Relaxed structures: Pm-3m MgAg(100) on P21/m PbTi3O7(001)

7 cells of MgAg(100) on 3 of PbTi3O7(001), with [012] along [1-10]; the film is strained by +4.0% and −4.2% in the plane and +0.8% along its normal. The learned potential PET-MAD placed the film on the substrate, for up to three pairs of terminations. DFT then relaxed up to 6 Å on each side of the interface, with the rest of the substrate held and the rest of the film rigid, and the same atoms of each slab alone.

The interface (28 Ag, 28 Mg, 84 O, 12 Pb and 36 Ti atoms), relaxed in r2SCAN+rVV10:
188
Lattice="3.8079 6.5848 0 -7.6159 6.5848 0 0 0 48" pbc="T T F"
O -0.954 1.172 7.435
O -4.762 7.757 7.435
O -0.954 7.757 7.435
Pb -2.86 2.668 7.688
Pb 0.947 2.668 7.688
Pb -2.86 9.253 7.688
O -4.762 4.562 8.594
O -0.954 4.562 8.594
Ti -4.765 6.394 8.641
Ti -0.957 6.394 8.641
Ti 2.851 6.394 8.641
O -4.762 11.147 8.594
O -6.668 6.572 8.932
O -2.86 6.572 8.932
O 0.948 6.572 8.932
O -2.859 2.515 9.999
O 0.948 2.515 9.999
O -2.859 9.1 9.999
O -4.763 7.141 10.458
O -0.955 7.141 10.458
O 2.853 7.141 10.458
Ti -6.667 7.363 10.724
Ti -2.859 7.363 10.724
Ti 0.949 7.363 10.724
Pb -0.954 3.824 10.845
Pb -4.762 10.409 10.845
Pb -0.954 10.409 10.845
O -2.859 5.472 11.447
O 0.949 5.472 11.447
O -2.859 12.057 11.447
O -6.667 7.718 12.619
O -2.859 7.718 12.619
O 0.949 7.718 12.619
Ti -2.856 5.727 13.24
Ti 0.952 5.727 13.24
Ti -2.856 12.312 13.24
O -2.856 3.81 13.528
O 0.952 3.81 13.528
O -2.856 10.395 13.528
O -4.76 5.806 13.644
O -0.952 5.805 13.644
O 2.856 5.805 13.644
Ti 0.952 2.176 14.209
Ti -2.856 8.76 14.209
Ti 0.952 8.76 14.209
O -0.952 1.917 14.67
O -4.76 8.502 14.67
O -0.952 8.502 14.67
O -6.664 6.678 15.119
O -2.856 6.678 15.119
O 0.952 6.678 15.119
Ti -4.76 6.419 15.58
Ti -0.952 6.419 15.58
Ti 2.856 6.419 15.58
O -2.856 2.789 16.145
O 0.952 2.789 16.145
O -2.856 9.374 16.145
O -4.76 4.785 16.26
O -0.952 4.785 16.26
O -4.76 11.37 16.26
Ti -0.952 2.868 16.548
Ti -4.76 9.453 16.548
Ti -0.952 9.453 16.548
O -0.952 0.895 17.172
O -4.76 7.479 17.172
O -0.952 7.479 17.172
O -0.952 3.151 18.346
O -4.76 9.736 18.346
O -0.952 9.736 18.346
Pb -2.856 4.875 18.597
Pb 0.952 4.875 18.597
Pb -2.856 11.46 18.597
Ti -0.952 1.275 19.128
Ti -4.76 7.86 19.128
Ti -0.952 7.86 19.128
O -6.664 8.067 19.415
O -2.856 8.067 19.415
O 0.952 8.067 19.415
O -4.76 6.071 19.616
O -0.952 6.071 19.616
O 2.856 6.071 19.616
O -2.856 4.048 20.785
O 0.952 4.048 20.785
O -2.856 10.633 20.785
O -0.952 2.053 20.986
O -4.76 8.638 20.986
O -0.952 8.638 20.986
Ti 0.952 2.26 21.273
Ti -2.856 8.844 21.273
Ti 0.952 8.844 21.273
Pb -4.76 5.244 21.805
Pb -0.952 5.244 21.805
Pb 2.856 5.244 21.805
O -6.664 6.968 22.055
O -2.856 6.968 22.055
O 0.952 6.968 22.055
O -2.83 2.654 23.208
O 0.96 2.684 23.235
O -2.891 9.245 23.214
Ti -6.66 7.246 23.843
Ti -2.872 7.271 23.829
Ti 0.969 7.253 23.832
O -0.96 7.319 24.225
O -2.846 11.977 24.229
O -2.874 5.386 24.253
O 0.958 5.386 24.269
O -4.766 7.34 24.306
O 2.87 7.348 24.257
Ti -2.847 3.696 24.816
Ti 0.957 3.695 24.823
Ti -2.88 10.29 24.834
O -0.953 9.981 25.162
O -0.927 3.438 25.291
O -4.789 10.055 25.283
O 0.945 8.207 25.718
O -2.859 8.263 25.708
O -6.642 8.243 25.791
Ti -0.935 1.466 26.139
Ti -0.954 8.036 26.058
Ti -4.741 8.03 26.184
Ti -4.764 4.626 26.757
O -2.892 4.214 26.874
O -2.824 10.921 26.884
Ti -0.996 4.566 26.967
O -1.043 6.436 27.021
Ti -4.789 11.124 27.008
O 0.91 4.404 27.119
O 2.937 6.43 27.057
O -4.617 6.455 27.169
O -1.116 2.396 27.737
O -0.986 8.998 27.723
O -4.571 9.157 27.682
Mg -2.889 2.961 28.543
Mg -2.712 9.832 28.6
Mg -0.704 0.655 28.909
Mg -1.125 7.321 28.944
Mg -4.031 6.09 29.137
Mg 0.745 4.97 29.197
Mg -5.456 8.896 29.394
Ag -1.769 5.014 30.358
Ag -4.524 11.324 30.389
Ag 1.034 7.49 30.657
Ag -0.687 10.27 30.697
Ag -0.143 2.625 30.841
Ag -6.141 6.556 30.793
Ag -3.188 8.207 30.777
Mg 0.515 5.022 32.271
Mg -3.823 5.939 32.337
Mg -2.305 3.12 32.406
Mg 3.137 6.865 32.408
Mg -1.101 7.785 32.378
Mg -5.453 8.828 32.405
Mg -2.786 10.643 32.391
Ag -0.058 2.653 34.069
Ag -1.69 5.475 34.069
Ag -6.042 6.416 34.069
Ag 1.03 7.357 34.069
Ag -3.322 8.297 34.069
Ag -0.602 10.179 34.069
Ag -4.954 11.119 34.069
Mg -2.234 3.124 35.725
Mg 0.486 5.005 35.725
Mg -3.866 5.946 35.725
Mg 3.206 6.886 35.725
Mg -1.146 7.827 35.725
Mg -5.498 8.768 35.725
Mg -2.778 10.649 35.725
Ag -0.06 2.657 37.365
Ag -1.692 5.479 37.365
Ag -6.043 6.42 37.365
Ag 1.028 7.36 37.365
Ag -3.324 8.301 37.365
Ag -0.604 10.182 37.365
Ag -4.956 11.123 37.365
Mg -2.237 3.122 39.048
Mg 0.483 5.004 39.048
Mg -3.869 5.944 39.048
Mg 3.203 6.885 39.048
Mg -1.149 7.826 39.048
Mg -5.501 8.766 39.048
Mg -2.781 10.648 39.048
Ag -0.062 2.655 40.624
Ag -1.694 5.477 40.624
Ag -6.046 6.418 40.624
Ag 1.026 7.359 40.624
Ag -3.326 8.299 40.624
Ag -0.606 10.181 40.624
Ag -4.958 11.121 40.624

The strained slab of Pm-3m MgAg(100) alone (28 Ag and 28 Mg atoms), relaxed in r2SCAN+rVV10:
56
Lattice="3.8079 6.5848 0 -7.6159 6.5848 0 0 0 25.6" pbc="T T F"
Mg -2.302 3.201 7.056
Mg 0.419 5.084 7.058
Mg -3.934 6.027 7.057
Mg 3.137 6.963 7.057
Mg -1.213 7.904 7.059
Mg -5.568 8.844 7.056
Mg -2.845 10.727 7.055
Ag -0.127 2.731 8.609
Ag 2.595 4.61 8.608
Ag -1.759 5.55 8.607
Ag -6.111 6.492 8.609
Ag 0.963 7.437 8.611
Ag -3.39 8.38 8.606
Ag -0.669 10.259 8.608
Mg -2.302 3.202 10.304
Mg 0.418 5.083 10.303
Mg -3.933 6.025 10.303
Mg 3.138 6.963 10.304
Mg -1.215 7.904 10.303
Mg -5.566 8.845 10.303
Mg -2.845 10.726 10.304
Ag -0.126 2.731 11.97
Ag 2.594 4.612 11.97
Ag -1.758 5.553 11.97
Ag -6.11 6.493 11.97
Ag 0.962 7.434 11.97
Ag -3.39 8.375 11.97
Ag -0.67 10.256 11.97
Mg -2.302 3.201 13.626
Mg 0.418 5.082 13.626
Mg -3.934 6.023 13.626
Mg 3.138 6.964 13.626
Mg -1.214 7.904 13.626
Mg -5.566 8.845 13.626
Mg -2.846 10.726 13.626
Ag -0.127 2.734 15.266
Ag 2.593 4.615 15.266
Ag -1.759 5.556 15.266
Ag -6.111 6.497 15.266
Ag 0.961 7.437 15.266
Ag -3.391 8.378 15.266
Ag -0.671 10.26 15.266
Mg -2.305 3.199 16.949
Mg 0.415 5.081 16.949
Mg -3.937 6.021 16.949
Mg 3.135 6.962 16.949
Mg -1.217 7.903 16.949
Mg -5.569 8.844 16.949
Mg -2.849 10.725 16.949
Ag -0.129 2.732 18.525
Ag 2.59 4.614 18.525
Ag -1.761 5.554 18.525
Ag -6.113 6.495 18.525
Ag 0.959 7.436 18.525
Ag -3.393 8.377 18.525
Ag -0.673 10.258 18.525

The interface (28 Ag, 28 Mg, 84 O, 12 Pb and 36 Ti atoms), relaxed in r2SCAN+rVV10:
188
Lattice="3.8079 6.5848 0 -7.6159 6.5848 0 0 0 48" pbc="T T F"
O -6.661 7.474 6.984
O -2.853 7.474 6.984
O 0.955 7.474 6.984
O -2.853 3.872 7.463
O 0.955 3.872 7.463
O -2.853 10.457 7.463
Ti -6.66 5.826 7.711
Ti -2.852 5.826 7.711
Ti 0.956 5.826 7.711
O -4.758 5.766 8.004
O -0.95 5.766 8.004
O 2.858 5.766 8.004
Ti 0.956 2.302 8.262
Ti -2.852 8.887 8.262
Ti 0.956 8.887 8.262
O -0.95 1.983 8.843
O -4.758 8.568 8.843
O -0.95 8.568 8.843
O -6.661 6.561 9.47
O -2.853 6.561 9.47
O 0.955 6.561 9.47
Ti -4.757 6.417 9.88
Ti -0.949 6.417 9.88
Ti 2.859 6.417 9.88
O -2.854 2.863 10.261
O 0.954 2.863 10.261
O -2.854 9.448 10.261
O -4.756 4.82 10.593
O -0.948 4.82 10.593
O -4.756 11.405 10.593
Ti -0.954 2.895 10.727
Ti -4.762 9.48 10.727
Ti -0.954 9.48 10.727
O -0.953 0.94 11.39
O -4.761 7.525 11.39
O -0.953 7.525 11.39
O -0.952 3.151 12.55
O -4.76 9.736 12.55
O -0.952 9.736 12.55
Pb -2.856 4.875 12.801
Pb 0.952 4.875 12.801
Pb -2.856 11.46 12.801
Ti -0.952 1.275 13.332
Ti -4.76 7.86 13.332
Ti -0.952 7.86 13.332
O -6.664 8.067 13.619
O -2.856 8.067 13.619
O 0.952 8.067 13.619
O -4.76 6.071 13.82
O -0.952 6.071 13.82
O 2.856 6.071 13.82
O -2.856 4.048 14.989
O 0.952 4.048 14.989
O -2.856 10.633 14.989
O -0.952 2.053 15.19
O -4.76 8.638 15.19
O -0.952 8.638 15.19
Ti 0.952 2.26 15.477
Ti -2.856 8.844 15.477
Ti 0.952 8.844 15.477
Pb -4.76 5.244 16.009
Pb -0.952 5.244 16.009
Pb 2.856 5.244 16.009
O -6.664 6.968 16.259
O -2.856 6.968 16.259
O 0.952 6.968 16.259
O -2.856 2.64 17.433
O 0.952 2.64 17.433
O -2.856 9.225 17.433
Ti -6.664 7.252 18.057
Ti -2.856 7.252 18.057
Ti 0.952 7.252 18.057
O -2.856 5.335 18.345
O 0.952 5.335 18.345
O -2.856 11.92 18.345
O -4.76 7.33 18.461
O -0.952 7.33 18.461
O 2.856 7.33 18.461
Ti -2.856 3.701 19.026
Ti 0.952 3.701 19.026
Ti -2.856 10.285 19.026
O -0.952 3.442 19.487
O -4.76 10.027 19.487
O -0.952 10.026 19.487
O -6.664 8.203 19.935
O -2.856 8.203 19.935
O 0.952 8.203 19.935
Ti -0.952 1.359 20.397
Ti -4.76 7.944 20.397
Ti -0.952 7.944 20.397
O -2.856 4.314 20.962
O 0.952 4.314 20.962
O -2.856 10.899 20.962
O -4.76 6.31 21.077
O -0.952 6.31 21.077
O 2.856 6.31 21.077
Ti -4.76 4.393 21.365
Ti -0.952 4.393 21.365
Ti -4.76 10.977 21.365
O -0.964 2.419 21.952
O -4.732 9.006 21.977
O -0.951 8.995 21.99
O -4.678 4.634 23.176
O -0.972 4.631 23.152
O -4.83 11.257 23.159
Pb 1.019 6.4 23.345
Pb -2.885 6.358 23.407
Pb -6.656 6.344 23.681
Ti -0.936 2.687 23.903
Ti -4.762 9.312 23.931
Ti -0.908 9.377 23.9
O 0.954 2.956 24.225
O -2.835 9.665 24.233
O -0.949 0.95 24.268
O -2.848 2.901 24.284
O -4.69 7.602 24.39
O -1.047 7.583 24.395
O 0.698 5.724 25.642
O -0.938 3.41 25.789
O -2.677 5.571 25.793
O -0.893 9.99 25.83
O -4.79 10.114 25.805
Ti 0.861 3.982 25.93
O -2.727 12.176 25.922
Ti -2.767 10.407 26.003
Ti -2.789 3.801 26.08
Pb -0.996 6.974 26.503
Pb -5.034 6.379 27.605
Mg -4.886 9.362 27.642
O 1.006 3.693 27.736
O -2.957 9.608 27.663
O -2.721 3.345 27.872
Mg -2.108 2.073 29.234
Mg -3.457 4.613 29.24
Pb 3.433 6.043 29.245
Mg -2.534 9.524 29.541
Mg 0.606 4.154 29.557
Mg -1.008 6.809 29.83
Mg -5.561 7.861 30.066
Ag -5.726 5.244 31.093
Ag -3.261 7.072 31.2
Ag -0.333 9.197 31.19
Ag -4.72 10.32 31.17
Ag -0.174 1.871 31.287
Ag -1.603 4.429 31.258
Ag 1.273 6.525 31.251
Mg 0.68 4.086 32.892
Mg -0.992 6.859 32.929
Mg -2.604 9.607 32.862
Mg -4.139 12.547 32.852
Mg -3.734 4.94 32.966
Mg -5.337 7.849 32.98
Mg -2.134 2.184 33.052
Ag 0.107 1.701 34.628
Ag -1.525 4.524 34.628
Ag -5.877 5.464 34.628
Ag 1.195 6.405 34.628
Ag -3.157 7.346 34.628
Ag -0.437 9.227 34.628
Ag -4.789 10.168 34.628
Mg -2.069 2.172 36.284
Mg 0.651 4.053 36.284
Mg -3.701 4.994 36.284
Mg 3.371 5.935 36.284
Mg -0.981 6.875 36.284
Mg -5.333 7.816 36.284
Mg -2.613 9.697 36.284
Ag 0.106 1.705 37.923
Ag -1.526 4.527 37.923
Ag -5.878 5.468 37.923
Ag 1.194 6.409 37.923
Ag -3.158 7.349 37.923
Ag -0.438 9.231 37.923
Ag -4.79 10.171 37.923
Mg -2.072 2.17 39.607
Mg 0.648 4.052 39.607
Mg -3.704 4.992 39.607
Mg 3.368 5.933 39.607
Mg -0.984 6.874 39.607
Mg -5.336 7.814 39.607
Mg -2.616 9.696 39.607
Ag 0.103 1.703 41.182
Ag -1.529 4.525 41.182
Ag -5.88 5.466 41.182
Ag 1.191 6.407 41.182
Ag -3.16 7.348 41.182
Ag -0.441 9.229 41.182
Ag -4.792 10.169 41.182

The interface (28 Ag, 28 Mg, 84 O, 12 Pb and 36 Ti atoms), relaxed in r2SCAN+rVV10:
188
Lattice="3.8079 6.5848 0 -7.6159 6.5848 0 0 0 48" pbc="T T F"
O -0.954 1.172 7.216
O -4.762 7.757 7.216
O -0.954 7.757 7.216
Pb -2.86 2.668 7.469
Pb 0.947 2.668 7.469
Pb -2.86 9.253 7.469
O -4.762 4.562 8.376
O -0.954 4.562 8.376
Ti -4.765 6.394 8.422
Ti -0.957 6.394 8.422
Ti 2.851 6.394 8.422
O -4.762 11.147 8.376
O -6.668 6.572 8.713
O -2.86 6.572 8.713
O 0.948 6.572 8.713
O -2.859 2.515 9.78
O 0.948 2.515 9.78
O -2.859 9.1 9.78
O -4.763 7.141 10.239
O -0.955 7.141 10.239
O 2.853 7.141 10.239
Ti -6.667 7.363 10.506
Ti -2.859 7.363 10.506
Ti 0.949 7.363 10.506
Pb -0.954 3.824 10.627
Pb -4.762 10.409 10.627
Pb -0.954 10.409 10.627
O -2.859 5.472 11.229
O 0.949 5.472 11.229
O -2.859 12.057 11.229
O -6.667 7.718 12.4
O -2.859 7.718 12.4
O 0.949 7.718 12.4
Ti -2.856 5.727 13.021
Ti 0.952 5.727 13.021
Ti -2.856 12.312 13.021
O -2.856 3.81 13.31
O 0.952 3.81 13.31
O -2.856 10.395 13.31
O -4.76 5.806 13.425
O -0.952 5.805 13.425
O 2.856 5.805 13.425
Ti 0.952 2.176 13.99
Ti -2.856 8.76 13.99
Ti 0.952 8.76 13.99
O -0.952 1.917 14.451
O -4.76 8.502 14.451
O -0.952 8.502 14.451
O -6.664 6.678 14.9
O -2.856 6.678 14.9
O 0.952 6.678 14.9
Ti -4.76 6.419 15.361
Ti -0.952 6.419 15.361
Ti 2.856 6.419 15.361
O -2.856 2.789 15.926
O 0.952 2.789 15.926
O -2.856 9.374 15.926
O -4.76 4.785 16.041
O -0.952 4.785 16.041
O -4.76 11.37 16.041
Ti -0.952 2.868 16.329
Ti -4.76 9.453 16.329
Ti -0.952 9.453 16.329
O -0.952 0.895 16.954
O -4.76 7.479 16.954
O -0.952 7.479 16.954
O -0.952 3.151 18.128
O -4.76 9.736 18.128
O -0.952 9.736 18.128
Pb -2.856 4.875 18.378
Pb 0.952 4.875 18.378
Pb -2.856 11.46 18.378
Ti -0.952 1.275 18.909
Ti -4.76 7.86 18.909
Ti -0.952 7.86 18.909
O -6.664 8.067 19.196
O -2.856 8.067 19.196
O 0.952 8.067 19.196
O -4.76 6.071 19.398
O -0.952 6.071 19.398
O 2.856 6.071 19.398
O -2.856 4.048 20.566
O 0.952 4.048 20.566
O -2.856 10.633 20.566
O -0.952 2.053 20.767
O -4.76 8.638 20.767
O -0.952 8.638 20.767
Ti 0.952 2.26 21.055
Ti -2.856 8.844 21.055
Ti 0.952 8.844 21.055
Pb -4.76 5.244 21.586
Pb -0.952 5.244 21.586
Pb 2.856 5.244 21.586
O -6.664 6.968 21.836
O -2.856 6.968 21.836
O 0.952 6.968 21.836
O -2.862 2.623 23.007
O 0.957 2.622 22.999
O -2.844 9.208 23.009
Ti -6.656 7.246 23.641
Ti -2.854 7.246 23.646
Ti 0.952 7.251 23.641
O -2.848 5.324 23.875
O 0.95 5.321 23.863
O -2.852 11.909 23.875
O -4.754 7.299 24.08
O -0.95 7.288 24.093
O 2.857 7.295 24.067
Ti -2.859 3.708 24.566
Ti 0.945 3.706 24.551
Ti -2.843 10.291 24.561
O -0.954 3.508 25.013
O -4.75 10.105 25.009
O -0.945 10.127 25.021
O -6.661 8.178 25.502
O -2.849 8.17 25.528
O 0.955 8.172 25.515
Ti -0.945 1.289 26.023
Ti -4.756 7.904 26.043
Ti -0.937 7.85 26.056
O 0.952 4.334 26.45
O -2.845 4.34 26.483
O -2.848 10.922 26.484
Ti -0.967 4.321 26.85
Ti -4.789 4.364 26.849
O 2.861 6.288 26.83
Ti -4.79 10.944 26.814
O -4.758 6.31 26.866
O -0.906 6.268 26.893
O -0.934 2.507 27.443
O -4.804 9.133 27.434
O -0.938 9.116 27.412
Ag -1.268 1.18 29.345
Ag 1.422 3.257 29.279
Ag -0.276 5.874 29.3
Ag -4.612 6.686 29.273
Ag -2.888 4.259 29.368
Ag -1.897 8.846 29.414
Ag -3.443 11.673 29.388
Mg -0.725 3.628 30.931
Mg 1.938 5.518 30.913
Mg 0.345 8.298 30.924
Mg -4.07 9.247 30.942
Mg -5.1 4.561 30.978
Mg -2.388 6.518 30.955
Mg -6.686 7.441 30.958
Ag -1.287 1.282 32.601
Ag 1.424 3.189 32.636
Ag -2.914 4.097 32.599
Ag -0.211 5.989 32.633
Ag -4.563 6.913 32.647
Ag -1.832 8.828 32.599
Ag -3.485 11.646 32.619
Mg -0.753 3.639 34.28
Mg -5.105 4.58 34.28
Mg 1.967 5.521 34.28
Mg -2.385 6.462 34.28
Mg -6.737 7.402 34.28
Mg 0.335 8.343 34.28
Mg -4.017 9.284 34.28
Ag -1.297 1.288 35.937
Ag 1.423 3.169 35.937
Ag -2.929 4.11 35.937
Ag -0.209 5.991 35.937
Ag -4.561 6.932 35.937
Ag -1.841 8.813 35.937
Ag -3.473 11.635 35.937
Mg -0.754 3.64 37.561
Mg -5.106 4.58 37.561
Mg 1.966 5.521 37.561
Mg -2.386 6.462 37.561
Mg -6.738 7.402 37.561
Mg 0.334 8.343 37.561
Mg -4.018 9.284 37.561
Ag -1.299 1.288 39.244
Ag 1.421 3.169 39.244
Ag -2.931 4.11 39.244
Ag -0.211 5.991 39.244
Ag -4.563 6.932 39.244
Ag -1.843 8.813 39.244
Ag -3.475 11.635 39.244
Mg -0.756 3.64 40.816
Mg -5.108 4.58 40.816
Mg 1.964 5.521 40.816
Mg -2.388 6.462 40.816
Mg -6.74 7.402 40.816
Mg 0.332 8.343 40.816
Mg -4.02 9.284 40.816

The strained slab of Pm-3m MgAg(100) alone (28 Ag and 28 Mg atoms), relaxed in r2SCAN+rVV10:
56
Lattice="3.8079 6.5848 0 -7.6159 6.5848 0 0 0 25.6" pbc="T T F"
Ag -1.289 1.306 7.083
Ag 1.431 3.188 7.083
Ag -2.921 4.128 7.083
Ag -0.201 6.01 7.083
Ag -4.553 6.951 7.083
Ag -1.833 8.832 7.083
Ag -3.465 11.654 7.083
Mg -0.744 3.656 8.659
Mg -5.096 4.596 8.659
Mg 1.976 5.537 8.659
Mg -2.376 6.478 8.659
Mg -6.728 7.418 8.659
Mg 0.344 8.359 8.659
Mg -4.008 9.3 8.659
Ag -1.288 1.305 10.343
Ag 1.432 3.187 10.343
Ag -2.92 4.127 10.343
Ag -0.2 6.009 10.343
Ag -4.551 6.949 10.343
Ag -1.832 8.831 10.343
Ag -3.464 11.653 10.343
Mg -0.742 3.656 11.981
Mg -5.094 4.596 11.981
Mg 1.978 5.537 11.981
Mg -2.374 6.478 11.981
Mg -6.726 7.418 11.981
Mg 0.346 8.359 11.981
Mg -4.006 9.3 11.981
Ag -1.286 1.304 13.637
Ag 1.434 3.185 13.637
Ag -2.918 4.126 13.637
Ag -0.198 6.007 13.637
Ag -4.55 6.948 13.637
Ag -1.83 8.829 13.637
Ag -3.462 11.652 13.637
Mg -0.743 3.656 15.262
Mg -5.095 4.597 15.262
Mg 1.977 5.537 15.262
Mg -2.375 6.478 15.262
Mg -6.727 7.419 15.262
Mg 0.345 8.36 15.262
Mg -4.007 9.3 15.262
Ag -1.288 1.304 16.945
Ag 1.432 3.185 16.945
Ag -2.92 4.126 16.945
Ag -0.2 6.007 16.945
Ag -4.552 6.948 16.945
Ag -1.832 8.829 16.945
Ag -3.464 11.652 16.945
Mg -0.745 3.656 18.517
Mg -5.097 4.597 18.517
Mg 1.975 5.537 18.517
Mg -2.377 6.478 18.517
Mg -6.729 7.419 18.517
Mg 0.343 8.36 18.517
Mg -4.009 9.3 18.517
